Relaxed structures from a DFT study of these cases:
- Si in place of one Mo atom 0.6 Å below the Si-terminated Mo3Si(110) surface
- Si in place of one Mo atom 1.5 Å below the Si-terminated Mo3Si(110) surface
- Si in place of one Mo atom 2.4 Å below the Si-terminated Mo3Si(110) surface
- Si in place of one Mo atom 4.1 Å below the Si-terminated Mo3Si(110) surface

They can include metastable forms, forms that only their symmetry keeps from distorting, and reference structures, such as a clean host or a free molecule. Many lattices were held, and may come from another functional. Learned potentials proposed many of the starting structures, and made any amorphous part.

A slab (35 Mo and 17 Si atoms), relaxed in rev-vdW-DF2 with the first 16 atoms held:
52
Lattice="8.4742 0 0 -2.8247 7.9895 0 0 0 23.9" pbc="T T F"
Si 0 0 5.5
Si 4.237 0 5.5
Si -1.412 3.995 5.5
Si 2.825 3.995 5.5
Mo 6.356 1.498 6.365
Mo 0.706 2.497 6.365
Mo 0.706 5.493 6.365
Mo 3.531 6.491 6.365
Mo 2.119 0 7.23
Mo 3.531 1.997 7.23
Mo 4.943 3.995 7.23
Mo -2.119 5.992 7.23
Mo 7.768 0.499 8.095
Mo -0.706 3.495 8.095
Mo 2.119 4.494 8.095
Mo 2.119 7.49 8.095
Si 1.413 2.003 8.93
Si 5.643 2.002 8.944
Si 0.006 5.988 8.924
Si 4.232 5.99 8.93
Mo 3.512 0.51 9.833
Mo 3.548 3.484 9.838
Mo 6.339 4.508 9.833
Mo -2.102 7.478 9.822
Mo 6.354 0.002 10.663
Mo 7.765 1.998 10.663
Mo 0.706 3.997 10.671
Mo 2.117 5.992 10.671
Mo 2.111 1.508 11.544
Mo 4.932 5.496 11.544
Mo -0.699 6.487 11.536
Mo 4.97 2.478 11.584
Si 4.235 0.016 12.42
Si 8.469 0.004 12.362
Si 2.829 3.991 12.411
Si 7.046 3.991 12.419
Mo 0.786 5.436 13.25
Mo 6.446 1.434 13.35
Mo 0.609 2.547 13.263
Mo 3.451 6.566 13.263
Mo 2.12 0.006 14.109
Mo 3.52 2.021 14.104
Mo 4.917 3.996 14.103
Mo 6.351 5.987 14.108
Si 8.034 0.305 14.944
Mo -0.83 3.551 15.065
Mo 2.169 4.459 15.057
Mo 2.027 7.589 15.065
Si 0.051 5.957 15.622
Si 5.618 2.021 15.721
Si 1.35 2.053 15.658
Si 4.164 6.03 15.659

A slab (35 Mo and 17 Si atoms), relaxed in rev-vdW-DF2 with the first 16 atoms held:
52
Lattice="8.4742 0 0 -2.8247 7.9895 0 0 0 23.9" pbc="T T F"
Si 0 0 5.5
Si 4.237 0 5.5
Si -1.412 3.995 5.5
Si 2.825 3.995 5.5
Mo 6.356 1.498 6.365
Mo 0.706 2.497 6.365
Mo 0.706 5.493 6.365
Mo 3.531 6.491 6.365
Mo 2.119 0 7.23
Mo 3.531 1.997 7.23
Mo 4.943 3.995 7.23
Mo -2.119 5.992 7.23
Mo 7.768 0.499 8.095
Mo -0.706 3.495 8.095
Mo 2.119 4.494 8.095
Mo 2.119 7.49 8.095
Si 1.409 2.004 8.934
Si 5.651 1.999 8.936
Si 0.003 5.985 8.934
Si 4.236 5.99 8.936
Mo 3.51 0.507 9.829
Mo 3.547 3.484 9.829
Mo 6.339 4.506 9.829
Mo -2.098 7.482 9.829
Mo 6.356 0 10.661
Mo -0.707 1.999 10.674
Mo 0.706 3.995 10.688
Mo 2.12 5.991 10.674
Mo 2.128 1.507 11.548
Mo 4.948 2.482 11.548
Mo 4.939 5.507 11.548
Mo -0.715 6.482 11.548
Si 4.224 0.014 12.431
Si -2.812 7.975 12.431
Si 2.9 4.004 12.459
Si 6.987 3.986 12.459
Mo 6.454 1.429 13.26
Mo 0.643 2.569 13.25
Mo 0.77 5.42 13.25
Mo 3.433 6.56 13.26
Mo 2.119 0 14.082
Mo 3.611 2.092 14.107
Mo 6.276 5.897 14.107
Mo 7.874 0.456 15.049
Si 4.944 3.995 14.985
Mo 2.014 7.533 15.049
Mo -0.767 3.52 15.066
Mo 2.179 4.47 15.066
Si 1.406 2.018 15.604
Si 0.007 5.972 15.604
Si 5.755 1.853 15.692
Si 4.132 6.136 15.692

A slab (35 Mo and 17 Si atoms), relaxed in rev-vdW-DF2 with the first 16 atoms held:
52
Lattice="8.4742 0 0 -2.8247 7.9895 0 0 0 23.9" pbc="T T F"
Si 0 0 5.5
Si 4.237 0 5.5
Si -1.412 3.995 5.5
Si 2.825 3.995 5.5
Mo 6.356 1.498 6.365
Mo 0.706 2.497 6.365
Mo 0.706 5.493 6.365
Mo 3.531 6.491 6.365
Mo 2.119 0 7.23
Mo 3.531 1.997 7.23
Mo 4.943 3.995 7.23
Mo -2.119 5.992 7.23
Mo 7.768 0.499 8.095
Mo -0.706 3.495 8.095
Mo 2.119 4.494 8.095
Mo 2.119 7.49 8.095
Si 1.41 2.007 8.935
Si 0.002 5.991 8.926
Si 4.227 5.991 8.935
Si 5.65 1.997 8.956
Mo 3.52 0.516 9.829
Mo 3.556 3.478 9.842
Mo 6.337 4.499 9.829
Mo -2.102 7.478 9.809
Mo -0.702 2.006 10.685
Mo 0.704 4.006 10.659
Mo 2.107 5.99 10.659
Mo 3.524 7.982 10.685
Mo 2.109 1.521 11.547
Mo 4.919 5.494 11.547
Mo -0.704 6.49 11.54
Mo 4.976 2.474 11.626
Si 4.195 0.022 12.416
Si 2.807 4.007 12.396
Si 7.027 4.026 12.416
Si -2.783 7.96 12.377
Si 6.566 1.347 13.073
Mo 0.595 2.577 13.247
Mo 3.418 6.569 13.247
Mo 0.769 5.448 13.267
Mo 2.087 0.022 14.104
Mo 3.456 2.033 14.098
Mo 4.884 4.054 14.098
Mo 6.324 6.014 14.104
Mo 7.787 0.487 14.967
Mo -0.793 3.618 15.042
Mo 1.974 7.533 15.041
Mo 2.188 4.446 15.074
Si 5.738 1.936 15.403
Si 1.279 2.059 15.635
Si 0.036 5.967 15.638
Si 4.135 6.098 15.635

A slab (35 Mo and 17 Si atoms), relaxed in rev-vdW-DF2 with the first 16 atoms held:
52
Lattice="8.4742 0 0 -2.8247 7.9895 0 0 0 23.9" pbc="T T F"
Si 0 0 5.5
Si 4.237 0 5.5
Si -1.412 3.995 5.5
Si 2.825 3.995 5.5
Mo 6.356 1.498 6.365
Mo 0.706 2.497 6.365
Mo 0.706 5.493 6.365
Mo 3.531 6.491 6.365
Mo 2.119 0 7.23
Mo 3.531 1.997 7.23
Mo 4.943 3.995 7.23
Mo -2.119 5.992 7.23
Mo 7.768 0.499 8.095
Mo -0.706 3.495 8.095
Mo 2.119 4.494 8.095
Mo 2.119 7.49 8.095
Si 1.418 2.018 8.937
Si 5.638 2.005 8.932
Si 0.004 5.989 8.923
Si 4.22 5.98 8.937
Mo 3.503 0.517 9.823
Mo 6.33 4.514 9.824
Mo -2.111 7.485 9.821
Mo 3.579 3.461 9.883
Mo 6.335 0.006 10.655
Mo 7.754 2.016 10.655
Mo 0.689 4.008 10.664
Mo 2.101 6.004 10.664
Mo -0.733 6.512 11.54
Mo 2.095 1.524 11.553
Si 4.891 2.552 11.625
Mo 4.912 5.507 11.554
Si 4.209 0.029 12.401
Si 8.429 0.032 12.403
Si 2.789 4.02 12.412
Si 7.031 4.016 12.403
Mo 6.368 1.488 13.195
Mo 0.582 2.575 13.254
Mo 0.753 5.462 13.262
Mo 3.417 6.583 13.254
Mo 2.068 0.023 14.103
Mo 3.453 2.033 14.092
Mo 4.885 4.058 14.092
Mo 6.317 6.034 14.103
Mo -0.823 3.575 15.047
Mo 2.005 7.575 15.047
Mo 7.799 0.478 15.055
Mo 2.131 4.486 15.077
Si 5.666 1.986 15.565
Si 1.302 2.068 15.633
Si 0.021 5.978 15.638
Si 4.133 6.074 15.633
